Relaxed structures from a DFT study of interstitial H in amorphous InGaZnO4

They can include metastable forms and reference structures, such as a clean host or a free molecule. Learned potentials proposed many of the starting structures, and made any amorphous part.

A periodic cell (24 Ga, 1 H, 24 In, 96 O and 24 Zn atoms, charge -1), relaxed in HSE06:
169
Lattice="12.9342 0 0 0 12.9342 0 0 0 12.9342" pbc="T T T"
O 1.114 1.41 0.051
O 0.491 11.287 0.106
O 12.013 3.198 0.243
O 1.919 4.465 0.206
O 11.563 8.634 0.176
In 7.795 8.699 0.287
In 10.173 11.837 0.278
O 5.333 11.298 0.456
In 10.223 4.147 0.653
Zn 3.735 3.808 0.841
O 11.014 6.074 0.82
O 8.289 5.268 0.92
O 0.981 7.036 0.9
O 8.85 2.575 0.961
Zn 7.13 3.647 1.129
O 2.717 9.568 1.104
Zn 7.108 11.417 1.287
O 10.94 0.348 1.489
Ga 1.605 10.976 1.547
O 4.623 7.514 1.553
Zn 2.115 1.321 1.672
Zn 12.096 1.937 1.709
In 4.685 9.79 1.733
O 9.138 8.072 1.829
Ga 10.82 8.876 1.848
O 2.749 12.419 1.763
Zn 12.498 6.342 2.022
In 2.54 7.635 1.981
O 6.729 9.512 1.982
O 10.456 10.641 2.249
O 7.915 12.802 2.201
Ga 8.773 6.342 2.319
O 5.684 3.98 2.378
O 3.039 2.846 2.502
In 9.374 1.358 2.711
O 0.411 0.895 2.809
O 10.725 3.036 2.788
In 5.223 5.926 2.933
Zn 11.937 12.191 2.881
O 0.467 10.819 2.978
O 5.23 0.594 3.05
O 3.052 5.862 3.107
O 11.847 7.979 3.12
O 0.001 4.911 3.211
Zn 4.881 2.494 3.311
O 7.175 6.619 3.323
Ga 3.764 12.458 3.281
O 4.262 10.732 3.575
In 1.859 4.153 3.651
Zn 7.212 8.676 3.682
Ga 6.877 0.043 3.788
O 2.538 8.614 3.791
O 9.709 5.834 3.853
O 10.402 12.896 4.142
O 7.797 1.592 4.196
In 11.315 4.283 4.374
In 0.475 9.241 4.354
In 9.581 10.931 4.359
O 7.412 11.279 4.439
Ga 0.991 0.9 4.538
O 2.793 0.299 4.655
O 8.872 8.911 4.691
O 1.196 2.641 4.946
Zn 2.595 6.738 4.945
In 10.626 7.72 4.902
Zn 7.873 5.651 4.988
O 5.704 8.942 5.01
Ga 3.627 9.592 5.009
O 5.114 6.023 5.082
O 11.536 9.773 5.184
O 5.048 2.79 5.301
O 0.761 7.368 5.311
O 2.726 4.763 5.637
O 5.934 0.005 5.747
O 12.823 0.016 5.686
H 0.024 4.581 5.731
Ga 6.202 10.851 5.799
O 10.921 2.85 5.875
Ga 4.532 4.492 5.921
O 7.977 4.023 6.005
O 1.764 10.041 5.975
In 7.038 2.057 6.075
O 10.959 6.01 6.146
In 10.8 0.638 6.166
In 4.082 0.878 6.223
Ga 5.425 7.551 6.242
O 3.471 7.988 6.257
O 4.404 10.726 6.301
O 7.279 6.855 6.42
O 9.908 11.54 6.457
Zn 8.291 8.528 6.743
Zn 0.9 11.689 6.731
In 1.402 3.392 6.848
In 0.028 6.176 6.795
Ga 9.508 3.47 6.879
O 10.27 8.397 7.028
Ga 11.086 10.092 7.042
O 8.879 1.692 7.107
O 7.188 10.106 7.238
Ga 1.985 8.677 7.287
O 3.248 2.399 7.51
O 2.658 12.531 7.455
O 5.284 4.637 7.618
Zn 9.959 6.496 7.811
O 5.832 1.681 7.93
O 12.543 10.841 7.911
Ga 3.629 11.06 7.949
Zn 8.598 11.307 7.898
O 0.584 1.855 8.002
O 0.965 4.917 8.123
O 0.627 7.758 8.059
O 5.497 7.717 8.155
O 9.732 4.597 8.336
Ga 4.744 3.08 8.429
O 10.936 0.581 8.502
In 6.812 6.074 8.457
Zn 2.124 1.001 8.699
O 8.484 7.355 8.745
O 2.812 9.592 8.701
O 10.081 10.372 8.883
O 5.115 11.381 8.925
Zn 9.084 1.21 9.01
Zn 6.013 0.136 9.056
O 7.913 12.607 9.125
In 5.985 9.45 9.153
Ga 12.267 1.663 9.294
In 11.569 11.687 9.574
O 11.765 3.289 9.942
Zn 0.418 4.51 9.868
Zn 0.094 7.649 9.9
In 9.442 8.705 10.01
Ga 10.043 3.98 10.078
O 4.464 3.283 10.186
O 12.914 0.187 10.285
O 8.953 2.557 10.316
O 6.977 5.221 10.291
O 7.663 9.83 10.264
O 2.909 0.75 10.383
O 11.163 7.538 10.354
O 1.45 3.128 10.799
In 2.79 9.22 10.913
O 0.481 6.057 11.017
O 0.744 9.163 10.961
O 4.862 9.536 10.98
Ga 3.116 2.42 11.082
In 7.871 11.713 11.054
O 5.905 12.697 11.167
Zn 5.817 4.126 11.329
O 9.912 5.093 11.533
O 11.153 10.921 11.514
O 2.902 11.246 11.543
Ga 4.723 11.293 11.643
Zn 7.998 6.045 11.725
In 1.464 12.741 11.706
O 9.163 0.124 11.843
O 3.148 7.271 11.914
O 9.1 7.728 11.893
Zn 8.502 1.909 12.081
Ga 10.81 6.939 12.109
Ga 12.541 9.88 12.189
Zn 5.459 1.237 12.335
O 6.511 7.374 12.327
O 6.676 2.68 12.375
Ga 1.668 6.143 12.368
Ga 0.736 3.164 12.499
Ga 4.824 6.863 12.666
O 3.828 2.097 12.751
O 4.856 5.05 12.79
O 8.375 10.679 12.886

A periodic cell (24 Ga, 1 H, 24 In, 96 O and 24 Zn atoms, charge -1), relaxed in r2SCAN:
169
Lattice="12.9342 0 0 0 12.9342 0 0 0 12.9342" pbc="T T T"
O 1.046 1.435 0.013
O 0.445 11.245 0.031
O 1.956 4.429 0.225
O 12.016 3.271 0.252
In 7.749 8.736 0.317
O 11.613 8.661 0.335
In 10.172 11.845 0.284
O 5.325 11.235 0.361
In 10.168 4.129 0.556
O 8.236 5.263 0.842
O 8.797 2.557 0.918
Zn 3.793 3.806 0.851
O 10.879 6.092 0.976
O 0.925 6.978 0.967
Zn 7.089 3.627 1.091
O 2.654 9.549 1.119
Zn 7.045 11.462 1.261
O 10.951 0.372 1.477
O 4.581 7.537 1.509
Ga 1.536 10.969 1.506
Zn 2.082 1.332 1.627
Zn 12.103 1.96 1.678
In 4.659 9.768 1.677
O 2.701 12.416 1.698
O 9.143 8.149 1.899
In 2.497 7.626 2.006
Ga 10.849 8.928 1.984
O 6.711 9.55 2.006
Zn 12.461 6.302 2.103
Ga 8.855 6.347 2.206
O 7.929 12.744 2.23
O 5.612 3.946 2.292
O 10.47 10.69 2.316
O 3.036 2.802 2.49
In 9.351 1.361 2.687
O 10.717 3.057 2.732
O 0.402 0.952 2.819
In 5.244 5.931 2.864
Zn 11.94 12.241 2.914
O 5.206 0.526 2.966
O 0.45 10.852 2.982
O 3.084 5.859 3.097
O 7.202 6.613 3.198
O 11.92 7.977 3.216
Ga 3.7 12.446 3.241
Zn 4.892 2.432 3.268
O 0.056 5.033 3.439
O 4.131 10.677 3.529
Zn 7.351 8.625 3.62
In 1.916 4.139 3.652
Ga 6.847 0.039 3.812
O 9.675 5.836 3.797
O 2.382 8.482 3.886
O 10.409 0.011 4.149
O 7.757 1.643 4.092
In 11.226 4.29 4.334
In 0.463 9.304 4.432
In 9.601 10.939 4.374
O 7.443 11.288 4.483
O 2.776 0.355 4.617
Ga 0.976 0.974 4.561
O 8.931 8.888 4.746
Zn 7.85 5.647 4.877
In 10.649 7.614 4.939
O 1.108 2.732 5.001
O 5.257 6.004 5.033
Zn 2.634 6.74 5.008
O 5.852 8.888 4.963
Ga 3.571 9.633 5.01
O 5.021 2.808 5.236
O 11.543 9.824 5.193
O 2.792 4.834 5.609
O 12.844 0.02 5.698
O 5.967 0.156 5.662
Ga 6.308 10.6 5.759
O 10.956 2.886 5.922
O 7.968 4.005 5.865
Ga 4.599 4.51 5.878
O 11.237 5.81 5.901
O 1.866 10.107 5.948
In 7.021 2.062 6.013
O 0.881 7.603 6.038
In 10.805 0.654 6.174
In 4.092 0.932 6.193
Ga 5.564 7.512 6.218
O 3.637 8.023 6.19
O 4.516 10.756 6.234
O 7.414 6.808 6.398
O 9.921 11.529 6.46
Zn 0.929 11.694 6.74
Ga 9.463 3.501 6.828
In 1.344 3.478 6.936
Zn 8.449 8.422 6.865
In 0.132 5.867 6.963
O 10.457 8.252 7.014
Ga 11.101 10.054 7.041
O 8.86 1.706 7.072
Ga 2.086 8.546 7.227
O 7.256 9.99 7.274
O 2.711 12.563 7.417
O 3.193 2.472 7.495
O 5.365 4.612 7.575
O 5.745 1.66 7.925
O 12.596 10.765 7.909
Ga 3.687 11.071 7.869
Zn 8.595 11.302 7.868
O 0.554 1.841 8.002
Zn 10.299 6.52 8.134
O 5.607 7.598 8.139
O 9.38 4.665 8.289
Ga 4.719 3.109 8.415
In 7.067 5.957 8.392
O 10.899 0.528 8.471
O 1.68 7.216 8.605
O 2.788 9.645 8.587
Zn 2.127 1.011 8.655
O 12.071 6.097 8.771
O 8.629 7.402 8.782
O 10.077 10.322 8.82
H 2.48 6.799 8.949
O 5.137 11.329 8.929
Zn 5.99 0.116 9.014
Zn 9.056 1.192 8.965
In 6.011 9.36 9.141
O 7.893 12.579 9.095
Ga 12.214 1.63 9.27
In 11.561 11.637 9.556
O 11.507 3.227 9.798
Ga 9.779 3.986 10.015
Zn 12.782 4.644 10.013
Zn 0.026 7.476 9.954
In 9.428 8.778 10.149
O 4.365 3.43 10.15
O 12.856 0.179 10.29
O 8.737 2.529 10.254
O 7.057 5.195 10.299
O 7.622 9.829 10.342
O 2.844 0.854 10.374
O 1.293 3.296 10.696
O 11.237 7.948 10.695
In 2.731 9.209 10.779
O 0.704 9.12 10.862
O 4.806 9.464 10.925
Ga 2.989 2.564 11.015
In 7.846 11.746 11.061
O 5.861 12.712 11.117
Zn 5.807 4.155 11.293
O 0.227 6.005 11.309
O 2.881 11.247 11.441
O 9.919 5.076 11.491
O 11.068 10.867 11.492
Ga 4.705 11.254 11.542
In 1.447 12.742 11.687
O 9.182 0.151 11.816
Zn 7.971 6.05 11.783
O 3.069 7.232 11.858
Zn 8.401 1.882 12.048
O 9.073 7.695 12.011
Ga 12.477 9.803 12.104
Zn 5.319 1.26 12.214
O 6.59 2.664 12.342
Ga 10.849 7.074 12.29
O 6.467 7.42 12.295
Ga 1.634 6.11 12.433
Ga 0.72 3.208 12.466
Ga 4.774 6.894 12.607
O 3.732 2.159 12.675
O 4.859 5.08 12.757
O 8.369 10.713 12.9

A periodic cell (24 Ga, 1 H, 24 In, 96 O and 24 Zn atoms, charge -1), relaxed in HSE06:
169
Lattice="12.9342 0 0 0 12.9342 0 0 0 12.9342" pbc="T T T"
O 1.065 1.438 0.004
O 0.481 11.261 0.038
O 1.95 4.432 0.214
O 12.014 3.271 0.269
In 7.756 8.722 0.326
In 10.157 11.853 0.272
O 11.616 8.741 0.373
O 5.332 11.213 0.386
In 10.168 4.152 0.498
Zn 3.775 3.801 0.838
O 8.821 2.573 0.907
O 8.26 5.268 0.866
O 10.932 6.091 0.915
O 0.951 6.978 0.954
Zn 7.102 3.636 1.087
O 2.673 9.556 1.155
Zn 7.07 11.439 1.275
O 10.927 0.356 1.483
O 4.583 7.535 1.528
Ga 1.548 10.972 1.52
Zn 2.055 1.329 1.643
Zn 12.06 1.966 1.7
In 4.673 9.76 1.7
O 2.694 12.422 1.727
O 9.162 8.115 1.877
In 2.502 7.633 2.006
Ga 10.841 8.945 2.03
O 6.722 9.532 2.01
Zn 12.481 6.296 2.086
Ga 8.828 6.335 2.244
O 7.903 12.759 2.239
O 5.619 3.958 2.295
O 10.434 10.691 2.355
O 3.019 2.814 2.493
In 9.333 1.364 2.687
O 0.383 0.959 2.829
O 10.7 3.033 2.771
In 5.23 5.924 2.874
Zn 11.921 12.238 2.919
O 5.196 0.535 2.983
O 0.432 10.839 2.973
O 3.075 5.868 3.099
O 7.188 6.598 3.218
O 11.917 7.969 3.221
Zn 4.88 2.448 3.265
Ga 3.704 12.447 3.255
O 0.048 5.005 3.416
O 4.13 10.675 3.533
Zn 7.356 8.606 3.625
In 1.913 4.146 3.657
Ga 6.835 0.054 3.823
O 9.671 5.833 3.816
O 2.363 8.488 3.879
O 7.752 1.649 4.095
O 10.39 0.002 4.162
In 11.227 4.286 4.334
In 0.462 9.307 4.427
In 9.581 10.944 4.393
O 7.434 11.311 4.51
O 2.769 0.362 4.617
Ga 0.97 0.983 4.562
O 8.949 8.886 4.726
Zn 7.842 5.63 4.902
In 10.661 7.615 4.945
O 1.127 2.734 5.006
O 5.24 6.008 5.034
Zn 2.623 6.749 5.008
O 5.876 8.875 4.963
Ga 3.542 9.644 5.005
O 5.013 2.829 5.235
O 11.557 9.792 5.205
O 2.781 4.841 5.598
O 12.839 0.031 5.699
O 5.943 0.2 5.664
Ga 6.31 10.567 5.755
O 10.954 2.879 5.909
O 7.963 3.983 5.877
Ga 4.581 4.519 5.881
O 11.269 5.819 5.884
O 1.859 10.107 5.941
In 7.015 2.062 6.012
O 0.899 7.596 6.047
In 10.803 0.647 6.163
In 4.078 0.964 6.172
Ga 5.553 7.515 6.212
O 3.638 8.039 6.173
O 4.521 10.745 6.213
O 7.389 6.794 6.416
O 9.933 11.507 6.465
Zn 0.92 11.696 6.738
Ga 9.463 3.468 6.818
In 1.341 3.479 6.934
Zn 8.441 8.4 6.86
O 8.867 1.674 7.042
In 0.14 5.875 6.975
O 10.437 8.244 7.009
Ga 11.105 10.037 7.042
Ga 2.098 8.547 7.227
O 7.266 9.975 7.264
O 2.718 12.568 7.396
O 3.201 2.478 7.482
O 5.33 4.636 7.58
Ga 3.693 11.08 7.841
O 5.769 1.688 7.937
O 12.593 10.758 7.907
Zn 8.608 11.268 7.879
O 0.568 1.854 8.01
Zn 10.292 6.47 8.102
O 5.598 7.639 8.132
O 9.426 4.614 8.275
Ga 4.721 3.117 8.411
In 7.005 5.998 8.412
O 10.916 0.518 8.463
Zn 2.141 1.009 8.642
O 1.695 7.238 8.609
O 2.79 9.665 8.572
O 12.07 6.119 8.765
O 8.635 7.361 8.781
O 10.098 10.301 8.834
Zn 9.057 1.154 8.933
O 5.154 11.337 8.875
Zn 6.005 0.118 8.998
H 2.476 6.798 8.955
In 6.007 9.393 9.134
O 7.897 12.549 9.098
Ga 12.227 1.619 9.267
In 11.571 11.631 9.545
O 11.525 3.207 9.817
Ga 9.783 3.926 9.991
Zn 12.803 4.636 9.981
Zn 0.025 7.483 9.972
O 4.348 3.422 10.14
In 9.428 8.743 10.12
O 8.736 2.478 10.223
O 12.87 0.162 10.272
O 6.992 5.23 10.289
O 7.641 9.823 10.309
O 2.837 0.848 10.368
O 1.289 3.274 10.707
O 11.248 7.983 10.741
In 2.738 9.231 10.761
O 0.719 9.135 10.88
O 4.805 9.495 10.902
Ga 2.98 2.553 11.013
In 7.832 11.725 11.059
O 5.857 12.689 11.127
O 0.325 5.994 11.241
Zn 5.77 4.162 11.291
O 9.819 4.993 11.467
O 11.106 10.919 11.503
O 2.882 11.254 11.453
Ga 4.698 11.254 11.582
In 1.449 12.752 11.68
O 9.128 0.131 11.843
Zn 7.99 6.036 11.758
O 3.095 7.259 11.865
Zn 8.404 1.893 12.039
O 9.069 7.705 11.999
Ga 12.502 9.846 12.112
Zn 5.341 1.272 12.202
O 6.596 2.683 12.336
O 6.475 7.422 12.319
Ga 1.669 6.115 12.418
Ga 10.845 7.212 12.367
Ga 0.714 3.207 12.471
Ga 4.784 6.9 12.622
O 3.747 2.162 12.656
O 4.845 5.091 12.764
O 8.373 10.691 12.897

A periodic cell (24 Ga, 24 In, 96 O and 24 Zn atoms), relaxed in r2SCAN:
168
Lattice="12.9342 0 0 0 12.9342 0 0 0 12.9342" pbc="T T T"
O 1.03 1.448 0.006
O 0.459 11.322 0.084
O 11.561 8.611 0.152
O 12.026 3.301 0.292
In 7.757 8.737 0.295
In 10.177 11.827 0.294
O 1.92 4.491 0.406
O 5.34 11.258 0.425
In 10.165 4.116 0.653
O 8.199 5.26 0.844
Zn 3.843 3.808 0.853
O 10.869 6.093 0.897
O 8.773 2.556 0.958
O 0.934 7.069 0.964
Zn 7.063 3.631 1.132
O 2.691 9.58 1.108
Zn 7.066 11.444 1.308
O 10.969 0.364 1.479
Ga 1.603 11.01 1.52
Zn 2.14 1.336 1.569
O 4.559 7.49 1.566
Zn 12.115 1.945 1.658
In 4.669 9.786 1.749
O 2.76 12.448 1.719
Ga 10.822 8.885 1.829
O 9.104 8.13 1.892
Zn 12.421 6.363 2.005
In 2.495 7.661 2.043
O 6.717 9.523 2.031
Ga 8.739 6.349 2.217
O 10.482 10.651 2.233
O 5.572 3.994 2.318
O 7.957 12.707 2.294
O 3.055 2.802 2.482
In 9.36 1.339 2.7
O 10.701 3.024 2.726
O 0.445 1.011 2.819
Zn 11.969 12.248 2.889
O 5.241 0.604 3.001
In 5.181 5.942 2.979
O 0.493 10.918 2.981
O 11.897 8.016 3.1
O 12.878 4.979 3.222
Zn 4.884 2.49 3.343
In 1.77 4.158 3.339
O 2.989 5.875 3.269
O 7.144 6.615 3.276
Ga 3.743 12.515 3.273
O 4.22 10.77 3.58
O 9.622 5.809 3.75
Zn 7.322 8.628 3.673
O 2.509 8.634 3.839
Ga 6.864 0.056 3.86
O 7.797 1.66 4.122
O 10.467 12.922 4.145
In 11.223 4.259 4.298
In 0.497 9.342 4.367
In 9.629 10.931 4.365
O 7.468 11.285 4.537
O 2.796 0.441 4.642
Ga 1.007 1.078 4.55
In 10.633 7.603 4.791
O 8.924 8.854 4.838
O 1.11 2.892 4.93
Zn 7.9 5.639 4.917
O 5.81 8.891 5
Ga 3.622 9.678 5.037
O 5.067 6.033 5.13
Zn 2.588 6.775 5.076
O 11.537 9.868 5.106
O 4.969 2.894 5.295
O 6.008 0.228 5.671
O 11.332 5.823 5.68
O 0.896 7.655 5.663
O 12.921 0.219 5.802
Ga 6.345 10.566 5.809
O 10.996 2.896 5.935
O 8.029 4.024 5.935
In 7.053 2.115 6.036
Ga 4.491 4.546 6.038
O 1.876 10.167 5.971
O 2.658 4.989 6.105
In 10.806 0.666 6.17
In 4.138 0.935 6.228
Ga 5.51 7.529 6.282
O 3.592 8.094 6.256
O 4.553 10.819 6.275
O 7.361 6.792 6.394
O 9.959 11.524 6.461
Zn 0.968 11.764 6.706
In 1.475 3.476 6.862
Ga 9.53 3.503 6.887
Zn 8.533 8.318 6.883
In 12.605 6.746 7.025
O 10.819 8.149 7.002
Ga 11.177 10.043 6.984
O 8.905 1.701 7.083
Ga 2.052 8.689 7.261
O 7.308 9.929 7.295
O 3.252 2.465 7.538
O 2.728 12.609 7.462
O 5.423 4.593 7.647
O 12.636 10.815 7.848
O 5.81 1.652 7.947
Ga 3.72 11.115 7.922
Zn 8.632 11.26 7.86
O 0.602 2.199 8.168
O 5.631 7.6 8.185
O 9.392 4.565 8.416
In 7.077 5.953 8.397
O 1.06 7.61 8.352
O 10.943 0.552 8.473
Ga 4.795 3.082 8.473
O 12.142 5.426 8.511
Zn 2.104 1.063 8.67
Zn 10.375 6.322 8.722
O 8.712 7.393 8.704
O 2.875 9.669 8.658
O 10.146 10.27 8.777
Zn 6.051 0.117 9.042
Zn 9.064 1.172 8.968
O 5.191 11.347 8.955
O 7.946 12.537 9.104
In 6.005 9.367 9.172
Ga 12.203 1.654 9.312
In 11.614 11.627 9.511
Zn 12.888 4.565 10.044
Zn 0.123 7.557 10.014
O 11.53 3.119 10.127
Ga 9.8 3.855 10.127
In 9.454 8.801 10.124
O 0.049 0.162 10.16
O 4.447 3.367 10.204
O 8.681 2.457 10.299
O 7.089 5.22 10.312
O 11.127 7.5 10.32
O 7.647 9.819 10.347
O 2.849 0.885 10.38
O 1.409 3.422 10.82
In 2.76 9.224 10.821
O 0.708 9.177 10.938
O 4.84 9.484 10.984
Ga 3.039 2.567 11.058
In 7.855 11.738 11.078
O 5.884 12.716 11.155
Zn 5.861 4.165 11.306
O 0.213 6.043 11.319
O 9.912 5.06 11.524
O 11.102 10.865 11.45
O 2.902 11.267 11.482
Ga 4.728 11.262 11.609
In 1.475 12.768 11.675
Zn 7.958 6.062 11.813
O 9.187 0.136 11.856
O 3.067 7.256 11.903
O 9.113 7.712 11.947
Zn 8.376 1.847 12.111
Ga 10.842 6.884 12.12
Ga 12.528 9.89 12.183
Zn 5.33 1.249 12.266
O 6.47 7.405 12.341
O 6.578 2.668 12.396
Ga 0.742 3.25 12.542
Ga 1.629 6.138 12.464
Ga 4.768 6.888 12.648
O 3.722 2.131 12.734
O 4.834 5.072 12.717
O 8.366 10.705 12.912
